Relaxed point defects in Li6ZnSi3Te2Se8 (C2)

Each is one defect in a periodic cell, named by the atoms that it adds and removes. Nearby atoms may have rearranged, and its site needn't be the most stable one. Unless it was free, the lattice is the bulk crystal's, which may come from another functional.

One Se vacancy (Li18Se23Si9Te6Zn3, charge +2), loosely relaxed in r2SCAN+rVV10:
59
Lattice="6.411 -8.7539 -0.0354 6.411 8.7539 -0.0354 -0.1829 0 12.5733" pbc="T T T"
Si 6.42 -3.12 -0.018
Se 1.795 -1.398 0.486
Se 8.255 -4.243 0.59
Se 8.245 1.679 0.61
Li 3.644 0.175 1.146
Li 9.999 -2.556 1.234
Li 10.127 3.213 1.271
Te 5.867 4.468 1.793
Te 5.77 -7.388 1.87
Te 5.783 -1.508 1.906
Li 7.92 0.09 2.422
Li 7.75 -5.662 2.516
Li 7.975 6.179 2.559
Se 3.369 1.638 3.243
Se 3.306 -4.14 3.325
Se 9.701 -1.271 3.354
Si 4.601 3.372 3.584
Si 11.53 -0.075 3.842
Si 5.163 -3.026 3.871
Se 6.927 -4.333 4.447
Se 6.944 7.409 4.401
Li 9.158 3.023 5.047
Li 8.83 -2.844 5.06
Li 2.501 0.079 5.12
Se 4.525 -1.466 5.451
Se 10.904 1.37 5.501
Se 4.455 4.395 5.52
Zn 6.376 5.914 6.246
Zn 6.291 -5.869 6.308
Zn 6.269 -0.498 6.756
Se 8.107 4.285 6.899
Se 1.707 1.406 7.044
Se 8.288 -1.635 7.157
Li 3.674 -2.911 7.421
Li 10.197 0.02 7.501
Li 3.637 2.892 7.472
Se 5.746 1.55 7.884
Se 5.713 -4.289 8.112
Se 5.755 7.341 8.125
Si 7.547 2.809 8.569
Si 7.577 -3.137 8.744
Si 1.142 -0.099 8.678
Se 2.992 -1.252 9.161
Se 9.34 1.65 9.165
Se 9.381 -4.325 9.265
Li 4.844 0.245 9.857
Li 4.772 -5.629 9.976
Li 4.743 6.013 9.974
Te 6.84 4.309 10.534
Te 6.825 -7.368 10.609
Te 6.872 -1.547 10.631
Li 2.607 -2.691 11.164
Li 8.948 0.308 11.251
Li 2.522 3.097 11.338
Se 10.75 -1.325 11.896
Se 4.426 1.548 11.915
Se 4.411 -4.257 11.983
Si 6.229 2.715 12.45
Si 6.193 8.529 12.498

One Se vacancy (Li18Se23Si9Te6Zn3, charge -2), loosely relaxed in r2SCAN+rVV10:
59
Lattice="6.411 -8.7539 -0.0354 6.411 8.7539 -0.0354 -0.1829 0 12.5733" pbc="T T T"
Si 6.514 2.172 0.023
Se 8.224 -4.138 0.399
Se 1.719 -1.317 0.643
Li 10.172 -2.764 1.147
Li 3.722 0.134 1.33
Li 4.702 -4.519 1.779
Te 5.852 4.122 1.788
Te 5.751 -7.267 1.882
Te 5.708 -1.673 2.141
Li 7.656 0.28 2.216
Li 7.881 -5.486 2.433
Li 7.721 5.978 2.546
Se 9.637 -1.159 3.04
Se 3.218 1.659 3.338
Se 3.136 -4.038 3.658
Si 11.448 -0.066 3.778
Si 5.095 2.797 3.811
Si 4.964 -2.823 4.284
Se 6.891 1.477 4.337
Se 6.742 -4.392 4.438
Se 6.818 7.372 4.389
Li 8.87 -2.995 4.616
Li 2.523 -0.059 5.06
Li 8.85 2.883 5.112
Se 4.472 4.327 5.407
Se 10.838 1.34 5.477
Se 4.382 -1.462 6.059
Zn 6.317 -5.985 6.228
Zn 6.376 -0.058 6.24
Zn 6.276 5.8 6.256
Se 8.285 -1.576 6.584
Se 1.732 1.295 7.052
Se 8.123 4.339 7.06
Li 3.744 2.861 7.339
Li 10.081 -0.038 7.47
Li 3.723 -3.03 7.855
Se 5.856 -4.397 8.036
Se 5.774 1.532 8.051
Se 5.7 7.328 8.14
Si 7.684 -3 8.31
Si 1.089 -0.128 8.725
Si 7.528 2.838 8.686
Se 9.493 -4.186 8.957
Se 9.396 1.691 9.194
Se 2.834 -1.306 9.432
Li 4.817 0.132 9.933
Li 4.825 -5.53 10.01
Li 4.855 5.959 10.054
Te 6.98 -1.548 10.217
Te 6.828 -7.303 10.607
Te 6.85 4.11 10.773
Li 8.823 0.294 11.197
Li 2.612 3.28 11.153
Li 2.441 -2.762 11.412
Se 4.463 -4.099 11.931
Se 10.739 -1.23 11.884
Se 4.264 1.482 11.922
Si 6.283 -2.723 12.399
Si 6.178 8.631 12.537

One Se vacancy (Li18Se23Si9Te6Zn3, charge +1, atomic moments summing to 0.5 μB), loosely relaxed in r2SCAN+rVV10:
59
Lattice="6.411 -8.7539 -0.0354 6.411 8.7539 -0.0354 -0.1829 0 12.5733" pbc="T T T"
Si 6.4 -3.113 0.003
Se 1.802 -1.34 0.479
Se 8.222 -4.239 0.627
Se 8.268 1.627 0.571
Li 10.119 -2.655 1.228
Li 3.585 0.283 1.193
Li 10.081 3.217 1.268
Te 5.941 4.419 1.801
Te 5.734 -7.371 1.858
Te 5.745 -1.484 1.903
Li 7.918 0.062 2.4
Li 7.808 -5.764 2.549
Li 7.932 6.173 2.514
Se 3.29 -4.125 3.328
Se 9.704 -1.308 3.338
Se 3.426 1.603 3.301
Si 4.126 3.7 3.461
Si 11.518 -0.088 3.819
Si 5.157 -3.023 3.868
Se 6.926 -4.331 4.43
Se 6.937 7.412 4.387
Li 9.113 3.017 5.03
Li 8.938 -2.928 5.088
Li 2.498 0.096 5.082
Se 4.526 -1.479 5.471
Se 10.895 1.372 5.477
Se 4.505 4.344 5.609
Zn 6.326 5.885 6.205
Zn 6.297 -5.87 6.285
Zn 6.282 -0.511 6.759
Se 8.133 4.305 6.91
Se 1.718 1.411 7.036
Se 8.297 -1.659 7.151
Li 3.691 -2.907 7.449
Li 10.213 0.001 7.481
Li 3.656 2.898 7.494
Se 5.777 1.541 7.888
Se 5.731 -4.299 8.114
Se 5.778 7.341 8.118
Si 7.575 2.815 8.562
Si 1.148 -0.087 8.671
Si 7.596 -3.147 8.753
Se 9.373 1.648 9.141
Se 3.003 -1.229 9.174
Se 9.386 -4.336 9.315
Li 4.869 0.258 9.859
Li 4.784 -5.628 9.983
Li 4.782 6.003 9.976
Te 6.865 4.288 10.542
Te 6.837 -7.353 10.606
Te 6.871 -1.561 10.632
Li 2.588 -2.667 11.176
Li 8.949 0.304 11.21
Li 2.542 3.095 11.401
Se 10.741 -1.309 11.87
Se 4.451 1.533 11.918
Se 4.393 -4.249 11.98
Si 6.24 2.72 12.5
Si 6.177 8.546 12.49

One Te vacancy (Li18Se24Si9Te5Zn3, charge +2), loosely relaxed in r2SCAN+rVV10:
59
Lattice="6.411 -8.7539 -0.0354 6.411 8.7539 -0.0354 -0.1829 0 12.5733" pbc="T T T"
Si 6.435 -3.111 -0.032
Se 8.266 -4.28 0.497
Se 8.28 1.545 0.52
Se 1.84 -1.205 0.608
Li 10.146 -2.793 1.28
Li 3.822 0.307 1.304
Li 9.901 3.311 1.277
Te 5.83 -1.546 1.915
Te 5.812 4.27 1.882
Li 7.867 -5.568 2.505
Li 7.757 6.036 2.514
Li 7.789 0.275 2.553
Se 9.713 -1.207 3.25
Se 3.243 1.657 3.298
Se 3.213 -4.125 3.372
Si 5.076 -3.001 3.896
Si 5.07 2.816 3.874
Si 11.374 -0.342 4.341
Se 6.841 -4.373 4.376
Se 6.851 1.521 4.438
Se 6.899 7.369 4.474
Li 8.816 -2.934 4.991
Li 2.581 0.01 5.026
Li 8.803 2.96 5.012
Se 4.491 -1.527 5.537
Se 10.896 1.476 5.471
Se 4.438 4.347 5.461
Zn 6.415 -5.849 6.305
Zn 6.311 -0.046 6.293
Zn 6.288 5.69 6.343
Se 1.806 1.387 6.95
Se 8.152 -1.526 6.984
Se 8.163 4.323 7.013
Li 3.75 -2.928 7.49
Li 10.078 0.019 7.492
Li 3.739 2.971 7.468
Se 5.768 -4.328 8.115
Se 5.719 1.555 8.091
Se 5.72 7.376 8.078
Si 1.168 -0.114 8.539
Si 7.558 -3.005 8.635
Si 7.518 2.836 8.626
Se 9.365 1.696 9.148
Se 9.397 -4.153 9.166
Se 2.941 -1.281 9.195
Li 4.785 0.208 9.934
Li 4.731 -5.575 9.983
Li 4.77 6.093 10.02
Te 6.882 -7.312 10.453
Te 6.826 -1.521 10.601
Te 6.856 4.331 10.631
Li 8.885 0.3 11.105
Li 2.656 3.183 11.221
Li 2.628 -2.693 11.25
Se 4.433 1.561 11.941
Se 4.425 -4.291 12.029
Se 10.792 -1.157 12.044
Si 6.402 8.35 12.026
Si 6.261 2.692 12.522

One Te vacancy (Li18Se24Si9Te5Zn3, charge -2), relaxed in r2SCAN+rVV10:
59
Lattice="6.411 -8.7539 -0.0354 6.411 8.7539 -0.0354 -0.1829 0 12.5733" pbc="T T T"
Si 6.388 2.778 -0.002
Si 6.395 -8.43 0.264
Se 8.164 -4.404 0.623
Se 8.201 1.594 0.567
Se 1.764 -1.16 0.655
Li 10.21 3.019 1.196
Li 9.969 -2.536 1.314
Li 3.704 0.223 1.298
Te 5.817 -1.571 1.865
Te 5.759 4.379 1.913
Li 7.172 -6.385 2.235
Li 7.852 0.184 2.561
Li 7.903 6.109 2.55
Se 3.313 -4.278 3.242
Se 3.201 1.664 3.272
Se 9.758 -1.097 3.364
Si 11.704 0.186 3.68
Si 5.15 -3.131 3.813
Si 5.01 2.84 3.854
Se 6.933 -4.482 4.24
Se 6.831 1.544 4.387
Se 6.91 7.305 4.457
Li 8.913 -2.907 4.866
Li 2.531 -0.093 4.959
Li 8.96 2.881 5.028
Se 4.534 -1.617 5.44
Se 4.437 4.299 5.52
Se 10.897 1.408 5.611
Zn 6.34 -5.926 6.205
Zn 6.323 -0.065 6.211
Zn 6.311 5.801 6.237
Se 8.184 -1.524 6.943
Se 1.829 1.362 6.915
Se 8.135 4.277 7.012
Li 3.731 -2.939 7.464
Li 10.172 0.008 7.501
Li 3.709 2.936 7.535
Se 5.815 -4.29 8.029
Se 5.744 1.497 8.099
Se 5.775 7.344 8.121
Si 7.586 -2.989 8.603
Si 1.166 -0.058 8.604
Si 7.535 2.815 8.659
Se 9.457 -4.067 9.201
Se 2.981 -1.277 9.172
Se 9.339 1.646 9.255
Li 4.872 -5.645 9.907
Li 4.796 0.192 9.999
Li 4.803 6.287 10.173
Te 6.92 -7.331 10.483
Te 6.868 -1.553 10.632
Te 6.825 4.35 10.632
Li 2.523 3.191 11.206
Li 2.5 -2.501 11.342
Li 8.965 0.239 11.285
Se 4.355 -4.262 11.913
Se 4.39 1.615 11.977
Se 10.861 -1.084 12.143
Si 6.231 -3.203 12.528

One Te vacancy (Li18Se24Si9Te5Zn3, charge +1, atomic moments summing to 0.5 μB), loosely relaxed in r2SCAN+rVV10:
59
Lattice="6.411 -8.7539 -0.0354 6.411 8.7539 -0.0354 -0.1829 0 12.5733" pbc="T T T"
Se 8.262 -4.303 0.484
Se 8.254 1.569 0.504
Se 1.882 -1.191 0.73
Li 10.13 -2.777 1.24
Li 9.878 3.351 1.215
Li 3.807 0.303 1.266
Te 5.842 -1.547 1.9
Te 5.806 4.294 1.886
Li 7.812 -5.64 2.458
Li 7.793 0.288 2.538
Li 7.78 6.033 2.516
Se 9.691 -1.212 3.272
Se 3.253 1.66 3.277
Se 3.233 -4.156 3.371
Si 5.088 -3.013 3.878
Si 5.063 2.832 3.868
Se 6.859 -4.384 4.357
Si 11.358 -0.357 4.361
Se 6.845 1.529 4.43
Se 6.875 7.343 4.487
Li 8.825 -2.944 4.997
Li 2.568 -0.007 4.983
Li 8.807 2.952 5.026
Se 4.491 -1.536 5.519
Se 10.901 1.476 5.482
Se 4.439 4.337 5.483
Zn 6.445 -5.851 6.306
Zn 6.291 -0.024 6.29
Zn 6.268 5.711 6.396
Se 1.824 1.371 6.915
Se 8.139 -1.505 6.97
Se 8.153 4.321 7.017
Li 3.739 -2.922 7.499
Li 10.079 0.03 7.506
Li 3.716 2.961 7.485
Se 5.778 -4.316 8.097
Se 5.717 1.56 8.108
Se 5.708 7.396 8.102
Si 7.566 -2.993 8.627
Si 1.16 -0.064 8.575
Si 7.517 2.848 8.65
Se 9.429 -4.103 9.151
Se 2.932 -1.283 9.192
Se 9.359 1.705 9.172
Li 4.771 0.195 9.946
Li 4.816 -5.635 9.972
Li 4.713 6.22 10.155
Te 6.897 -7.367 10.494
Te 6.841 -1.511 10.6
Te 6.848 4.367 10.629
Li 8.953 0.275 11.143
Li 2.599 3.171 11.156
Li 2.613 -2.58 11.365
Si 6.526 7.958 11.752
Se 4.412 1.601 11.922
Se 4.426 -4.277 11.967
Se 10.776 -1.083 12.192
Si 6.256 -3.128 12.522
Si 6.241 2.724 12.506

One Te vacancy (Li18Se24Si9Te5Zn3, charge -1, atomic moments summing to 0.6 μB), relaxed in r2SCAN+rVV10:
59
Lattice="6.411 -8.7539 -0.0354 6.411 8.7539 -0.0354 -0.1829 0 12.5733" pbc="T T T"
Si 6.388 2.751 -0.033
Si 6.395 -8.624 0.324
Se 8.206 1.57 0.527
Se 8.167 -4.397 0.593
Se 1.81 -1.24 0.663
Li 10.027 3.181 1.195
Li 9.985 -2.646 1.256
Li 3.707 0.222 1.329
Te 5.818 -1.572 1.875
Te 5.772 4.352 1.893
Li 7.332 -6.19 2.269
Li 7.84 0.211 2.542
Li 7.89 6.071 2.562
Se 3.296 -4.245 3.303
Se 9.755 -1.154 3.272
Se 3.204 1.672 3.307
Si 11.654 0.037 3.693
Si 5.141 -3.096 3.84
Si 5.027 2.85 3.855
Se 6.933 -4.445 4.259
Se 6.836 1.543 4.391
Se 6.937 7.349 4.439
Li 8.898 -2.911 4.882
Li 2.552 -0.031 5.045
Li 8.931 2.888 5.036
Se 4.529 -1.594 5.471
Se 10.937 1.409 5.476
Se 4.452 4.338 5.501
Zn 6.365 -5.906 6.206
Zn 6.321 -0.057 6.23
Zn 6.3 5.829 6.257
Se 8.178 -1.527 6.94
Se 1.802 1.392 7.016
Se 8.131 4.312 6.997
Li 10.16 0.019 7.421
Li 3.73 -2.926 7.49
Li 3.729 2.961 7.514
Se 5.801 -4.304 8.039
Se 5.742 1.512 8.093
Se 5.752 7.379 8.122
Si 7.583 -3.001 8.599
Si 7.536 2.827 8.633
Si 1.147 -0.056 8.685
Se 9.448 -4.085 9.193
Se 2.968 -1.269 9.207
Se 9.362 1.66 9.177
Li 4.869 -5.652 9.925
Li 4.803 0.199 9.999
Li 4.804 6.242 10.134
Te 6.884 -7.346 10.613
Te 6.879 -1.547 10.615
Te 6.827 4.342 10.613
Li 9.003 0.255 11.222
Li 2.537 3.18 11.197
Li 2.518 -2.564 11.319
Se 4.367 -4.263 11.917
Se 4.376 1.597 11.984
Se 10.848 -1.151 12.123
Si 6.232 -3.181 12.518

One Li vacancy (Li17Se24Si9Te6Zn3, charge -1), loosely relaxed in r2SCAN+rVV10:
59
Lattice="6.411 -8.7539 -0.0354 6.411 8.7539 -0.0354 -0.1829 0 12.5733" pbc="T T T"
Si 6.418 -3.092 0.012
Si 6.41 2.667 -0.013
Si 6.435 8.568 -0.006
Se 8.269 -4.256 0.502
Se 1.871 -1.324 0.571
Se 8.126 1.465 0.668
Li 10.032 -2.606 1.342
Li 3.79 0.204 1.338
Li 10.009 3.074 1.257
Te 5.833 -7.334 1.908
Te 5.771 4.32 1.878
Te 5.989 -1.486 1.961
Li 7.872 -5.592 2.525
Li 7.832 6.038 2.519
Se 3.297 -4.163 3.297
Se 9.595 -1.075 3.279
Se 3.266 1.665 3.326
Si 5.128 -2.995 3.837
Si 11.485 -0.086 3.845
Si 5.127 2.796 3.864
Se 6.897 1.451 4.268
Se 6.921 -4.304 4.425
Se 6.889 7.363 4.409
Li 8.946 -2.838 4.933
Li 8.886 2.871 4.929
Li 2.51 0.008 5.038
Se 4.49 -1.526 5.49
Se 10.917 1.429 5.488
Se 4.484 4.324 5.472
Zn 6.34 -0.01 6.157
Zn 6.322 5.775 6.232
Zn 6.334 -5.862 6.251
Se 8.152 -1.51 6.982
Se 1.754 1.398 7.037
Se 8.163 4.28 6.958
Li 3.716 -2.909 7.45
Li 10.127 0.033 7.45
Li 3.732 2.958 7.462
Se 5.746 1.528 8.045
Se 5.737 -4.297 8.1
Se 5.739 7.356 8.082
Si 7.535 -2.984 8.623
Si 7.538 2.821 8.616
Si 1.125 -0.095 8.658
Se 9.367 -4.152 9.157
Se 2.949 -1.268 9.198
Se 9.359 1.66 9.21
Li 4.782 -5.585 10.006
Li 4.799 0.224 9.95
Li 4.806 6.057 9.994
Te 6.836 -7.358 10.608
Te 6.846 -1.513 10.62
Te 6.846 4.284 10.619
Li 2.554 -2.677 11.239
Li 2.56 3.173 11.211
Li 8.96 0.292 11.298
Se 4.387 -4.232 12.026
Se 10.828 -1.332 11.967
Se 4.359 1.582 11.951

One Zn vacancy (Li18Se24Si9Te6Zn2, charge -2), loosely relaxed in r2SCAN+rVV10:
59
Lattice="6.411 -8.7539 -0.0354 6.411 8.7539 -0.0354 -0.1829 0 12.5733" pbc="T T T"
Si 6.409 -3.081 -0.034
Si 6.408 2.734 -0.033
Si 6.405 8.583 -0.031
Se 8.207 -4.28 0.544
Se 1.829 -1.331 0.567
Se 8.253 1.616 0.559
Li 10.066 -2.721 1.198
Li 3.631 0.294 1.261
Li 10.129 3.192 1.304
Te 5.735 -1.465 1.84
Te 5.782 -7.401 1.921
Te 5.782 4.325 1.889
Li 7.828 0.186 2.54
Li 7.823 6.065 2.521
Li 7.758 -5.529 2.64
Se 9.637 -1.371 3.215
Se 3.252 -4.109 3.313
Se 3.248 1.687 3.306
Si 5.125 -2.977 3.87
Si 11.408 -0.154 3.866
Si 5.079 2.827 3.886
Se 6.903 1.558 4.416
Se 6.845 7.306 4.391
Se 6.79 -4.262 4.488
Li 8.8 -2.898 5.031
Li 9.037 2.892 4.991
Li 2.395 0.07 5.099
Se 10.968 1.361 5.4
Se 4.445 -1.433 5.457
Se 4.454 4.305 5.517
Zn 6.317 -0.049 6.251
Zn 6.317 5.769 6.252
Se 8.191 -1.432 7.04
Se 8.183 4.307 6.98
Se 1.673 1.362 7.097
Li 10.242 0.07 7.396
Li 3.84 -2.9 7.468
Li 3.602 2.894 7.507
Se 5.847 -4.264 8.014
Se 5.734 1.561 8.087
Se 5.791 7.308 8.114
Si 7.514 -2.977 8.625
Si 1.231 -0.154 8.63
Si 7.558 2.831 8.61
Se 9.384 -4.11 9.186
Se 9.387 1.686 9.191
Se 2.997 -1.375 9.288
Li 4.879 -5.535 9.861
Li 4.806 0.184 9.958
Li 4.812 6.062 9.981
Te 6.853 -7.413 10.585
Te 6.853 4.318 10.615
Te 6.897 -1.472 10.661
Li 9.001 0.291 11.232
Li 2.503 3.19 11.194
Li 2.569 -2.725 11.304
Se 10.802 -1.329 11.93
Se 4.382 1.62 11.936
Se 4.43 -4.281 11.955

One Zn vacancy (Li18Se24Si9Te6Zn2, charge -1, atomic moments summing to 0.6 μB), relaxed in r2SCAN+rVV10:
59
Lattice="6.411 -8.7539 -0.0354 6.411 8.7539 -0.0354 -0.1829 0 12.5733" pbc="T T T"
Si 6.409 -3.123 -0.034
Si 6.405 2.723 -0.035
Si 6.409 8.569 -0.034
Se 8.243 1.588 0.543
Se 8.201 -4.301 0.6
Se 1.838 -1.339 0.553
Li 10.057 -2.709 1.229
Li 3.621 0.291 1.285
Li 10.116 3.178 1.257
Te 5.778 -7.408 1.92
Te 5.757 -1.5 1.859
Te 5.779 4.315 1.887
Li 7.83 0.195 2.536
Li 7.827 6.045 2.501
Li 7.733 -5.567 2.708
Se 3.259 -4.139 3.309
Se 9.639 -1.342 3.26
Se 3.247 1.689 3.324
Si 5.065 -2.944 3.893
Si 11.449 -0.16 3.865
Si 5.083 2.832 3.888
Se 6.904 1.552 4.41
Se 6.869 7.294 4.384
Se 6.763 -4.215 4.603
Li 9.032 2.886 5.004
Li 8.854 -2.88 5.077
Li 2.37 0.087 5.092
Se 11.026 1.378 5.408
Se 4.421 -1.401 5.468
Se 4.462 4.305 5.525
Zn 6.315 -0.022 6.252
Zn 6.318 5.77 6.251
Se 8.213 -1.396 7.031
Se 8.176 4.306 6.972
Se 1.598 1.386 7.09
Li 3.783 -2.878 7.429
Li 10.27 0.084 7.418
Li 3.604 2.884 7.489
Se 5.872 -4.213 7.902
Se 5.732 1.556 8.094
Se 5.771 7.295 8.12
Si 7.57 -2.94 8.606
Si 1.191 -0.154 8.632
Si 7.553 2.837 8.61
Se 9.377 -4.135 9.185
Se 3 -1.334 9.238
Se 9.388 1.692 9.176
Li 4.907 -5.573 9.791
Li 4.806 0.199 9.966
Li 4.81 6.044 9.998
Te 6.859 -7.411 10.584
Te 6.88 -1.501 10.646
Te 6.854 4.314 10.618
Li 9.015 0.289 11.21
Li 2.516 3.184 11.235
Li 2.582 -2.711 11.266
Se 4.439 -4.303 11.896
Se 10.799 -1.336 11.942
Se 4.381 1.597 11.953

One Si vacancy (Li18Se24Si8Te6Zn3, charge -4), loosely relaxed in r2SCAN+rVV10:
59
Lattice="6.411 -8.7539 -0.0354 6.411 8.7539 -0.0354 -0.1829 0 12.5733" pbc="T T T"
Si 6.366 2.792 0.055
Si 6.379 8.606 0.067
Se 8.221 -4.196 0.544
Se 1.835 -1.382 0.478
Se 8.198 1.656 0.629
Li 3.527 0.268 1.295
Li 10.332 3.011 1.26
Li 9.891 -2.395 1.499
Te 5.667 -1.516 1.802
Te 5.743 4.418 1.941
Te 5.775 -7.582 2.006
Li 7.655 -5.723 2.445
Li 7.731 0.109 2.523
Li 7.974 6.065 2.576
Se 3.372 -4.246 3.242
Se 3.247 1.698 3.332
Se 9.443 -1.136 3.456
Si 5.151 -3.046 3.822
Si 5.072 2.867 3.913
Se 6.936 -4.303 4.396
Se 6.915 1.599 4.365
Se 7.016 7.197 4.409
Li 8.952 -2.916 4.864
Li 2.407 -0.086 5.025
Li 9.028 2.968 5.086
Se 4.567 -1.495 5.423
Se 10.871 1.483 5.43
Se 4.489 4.302 5.583
Zn 6.461 -0.073 6.123
Zn 6.458 5.803 6.128
Zn 6.118 -5.885 6.215
Se 8.252 -1.539 6.963
Se 1.75 1.447 6.999
Se 8.169 4.258 7.121
Li 10.249 0.14 7.31
Li 3.725 -2.873 7.383
Li 3.734 2.907 7.528
Se 5.77 -4.209 8.089
Se 5.785 1.454 8.072
Se 5.783 7.371 8.06
Si 7.574 -2.943 8.623
Si 1.137 -0.052 8.596
Si 7.573 2.74 8.691
Se 2.983 -1.236 9.146
Se 9.377 -4.147 9.222
Se 9.345 1.538 9.319
Li 4.842 -5.671 9.883
Li 4.82 6.125 9.943
Li 4.795 0.228 9.988
Te 6.862 -7.395 10.588
Te 6.864 -1.471 10.642
Te 6.811 4.286 10.618
Li 2.547 -2.672 11.156
Li 2.481 3.181 11.262
Li 8.991 0.219 11.42
Se 4.385 -4.277 11.885
Se 10.822 -1.395 11.958
Se 4.367 1.617 11.989
Si 6.192 -3.109 12.507

One Si vacancy (Li18Se24Si8Te6Zn3, charge -3, atomic moments summing to 0.6 μB), loosely relaxed in r2SCAN+rVV10:
59
Lattice="6.411 -8.7539 -0.0354 6.411 8.7539 -0.0354 -0.1829 0 12.5733" pbc="T T T"
Si 6.352 2.664 0.026
Si 6.382 8.66 -0.03
Se 8.225 -4.233 0.405
Se 1.803 -1.312 0.502
Se 8.107 1.518 0.706
Li 10.074 3.102 1.127
Li 9.982 -2.601 1.222
Li 3.721 0.154 1.313
Te 5.781 -7.26 1.739
Te 6.012 -1.445 1.937
Te 5.687 4.303 1.893
Li 7.784 -5.597 2.428
Li 7.8 6.039 2.49
Se 3.289 -4.169 3.18
Se 9.697 -1.451 3.321
Se 3.186 1.63 3.276
Si 5.099 -3.013 3.776
Si 5.028 2.755 3.893
Li 11.428 0.137 3.961
Se 6.853 1.478 4.294
Se 6.85 -4.333 4.407
Se 6.774 7.148 4.35
Li 2.299 -0.139 4.923
Li 8.853 -2.946 5.004
Li 8.798 3.034 4.974
Se 4.456 -1.533 5.428
Se 4.378 4.199 5.551
Se 10.621 1.644 5.673
Zn 6.295 -0.018 6.145
Zn 6.249 5.755 6.149
Zn 6.082 -5.868 6.218
Se 1.63 1.388 6.907
Se 8.13 -1.469 6.989
Se 8.036 4.295 7.078
Li 3.654 -2.931 7.382
Li 10.098 0.157 7.477
Li 3.608 2.842 7.501
Se 5.654 7.362 8.03
Se 5.717 -4.216 8.099
Se 5.689 1.485 8.089
Si 1.032 -0.08 8.547
Si 7.501 -2.93 8.625
Si 7.468 2.798 8.691
Se 9.328 -4.133 9.132
Se 2.877 -1.249 9.093
Se 9.267 1.653 9.35
Li 4.768 6.089 9.942
Li 4.756 -5.575 9.955
Li 4.721 0.177 9.962
Te 6.807 -7.355 10.501
Te 6.841 -1.435 10.628
Te 6.737 4.3 10.65
Li 2.447 -2.608 11.148
Li 2.498 3.144 11.155
Li 8.937 0.29 11.405
Se 4.32 -4.111 11.901
Se 10.811 -1.308 11.889
Se 4.31 1.561 11.952
Si 6.193 -3.056 12.535

One interstitial Se atom (Li18Se25Si9Te6Zn3, charge -2), loosely relaxed in r2SCAN+rVV10:
61
Lattice="6.411 -8.7539 -0.0354 6.411 8.7539 -0.0354 -0.1829 0 12.5733" pbc="T T T"
Si 6.432 -2.888 -0.004
Si 6.265 2.775 0.045
Te 5.252 -6.838 0.415
Se 1.806 -1.193 0.384
Se 8.157 -4.17 0.631
Se 8.079 1.622 0.622
Li 9.602 3.649 1.087
Li 3.643 0.314 1.284
Li 10.125 -2.663 1.378
Te 5.888 -1.341 1.983
Te 5.912 4.436 1.985
Li 7.005 -5.691 2.302
Li 7.854 6.501 2.564
Li 8.052 0.272 2.692
Se 0.512 0.741 3.084
Se 3.44 1.804 3.257
Se 3.259 -4.002 3.368
Se 9.918 -1.194 3.396
Si 5.151 -2.917 3.893
Si 5.241 2.853 3.933
Si 11.822 -0.256 4.237
Se 6.879 -4.302 4.418
Se 7.056 1.588 4.536
Li 2.343 -0.003 4.725
Se 6.955 6.865 4.827
Li 9.015 -2.955 4.96
Li 9.13 2.937 5.043
Se 4.522 -1.403 5.482
Se 4.456 4.156 5.658
Se 10.941 1.281 5.751
Zn 6.342 -5.906 6.306
Zn 6.402 -0.04 6.298
Zn 6.307 5.409 6.565
Se 1.832 1.327 6.784
Se 8.215 -1.582 6.999
Se 8.273 4.132 7.167
Li 3.822 -2.978 7.338
Li 3.72 2.754 7.589
Li 10.202 -0.124 7.671
Se 5.751 -4.341 8.196
Se 5.808 1.438 8.198
Se 5.833 7.204 8.158
Si 1.268 -0.19 8.405
Si 7.552 -3.024 8.658
Si 7.641 2.664 8.777
Se 3.131 -1.287 8.976
Se 9.323 -4.277 9.21
Se 9.457 1.545 9.362
Li 4.817 5.86 9.932
Li 4.829 0.151 10.092
Te 6.881 -7.492 10.215
Li 4.789 -5.647 10.361
Te 7.036 -1.416 10.629
Te 6.879 4.25 10.652
Li 2.386 -2.427 11.001
Li 2.284 3.17 11.301
Li 9.333 0.376 11.557
Se 4.28 -3.727 11.918
Se 10.857 -1.609 11.881
Se 4.245 1.694 11.944
Si 6.143 8.59 12.232

One interstitial Se atom (Li18Se25Si9Te6Zn3, charge -1, atomic moments summing to 0.6 μB), loosely relaxed in r2SCAN+rVV10:
61
Lattice="6.411 -8.7539 -0.0354 6.411 8.7539 -0.0354 -0.1829 0 12.5733" pbc="T T T"
Si 6.466 -2.934 -0.031
Si 6.321 2.757 0.031
Se 1.827 -1.226 0.426
Se 8.273 -4.097 0.596
Se 8.14 1.618 0.637
Te 5.494 -6.853 0.699
Li 9.689 3.579 1.093
Li 3.664 0.29 1.27
Li 10.166 -2.569 1.362
Te 5.846 -1.408 1.943
Te 5.85 4.394 1.964
Li 7.624 -5.665 2.449
Li 7.804 6.355 2.547
Li 7.957 0.247 2.672
Se 6.713 -7.99 2.997
Se 3.369 1.758 3.264
Se 3.239 -4.048 3.355
Se 9.824 -1.2 3.413
Si 5.12 -2.946 3.881
Si 5.179 2.852 3.925
Si 11.675 -0.251 4.286
Se 6.865 -4.305 4.414
Se 6.98 1.573 4.507
Li 2.404 -0.043 4.787
Se 6.92 6.954 4.79
Li 8.951 -2.944 5.001
Li 9.055 2.919 5.028
Se 4.507 -1.43 5.48
Se 4.437 4.193 5.628
Se 10.875 1.301 5.795
Zn 6.319 -5.903 6.273
Zn 6.373 -0.041 6.3
Zn 6.306 5.452 6.538
Se 1.796 1.332 6.792
Se 8.201 -1.551 7.008
Se 8.253 4.143 7.145
Li 3.769 -2.951 7.355
Li 3.708 2.77 7.557
Li 10.164 -0.11 7.723
Se 5.746 -4.304 8.121
Se 5.8 1.461 8.19
Se 5.803 7.226 8.163
Si 1.221 -0.164 8.429
Si 7.55 -3.014 8.645
Si 7.625 2.694 8.78
Se 3.081 -1.262 9.009
Se 9.33 -4.258 9.178
Se 9.444 1.577 9.402
Li 4.814 5.872 9.955
Li 4.838 -5.585 10.114
Li 4.81 0.174 10.059
Te 6.913 -7.431 10.267
Te 6.979 -1.419 10.602
Te 6.891 4.275 10.665
Li 2.486 -2.476 11.064
Li 2.399 3.206 11.301
Li 9.17 0.278 11.493
Se 4.361 -3.898 11.891
Se 10.865 -1.517 11.866
Se 4.3 1.669 11.954
Si 6.21 8.593 12.223
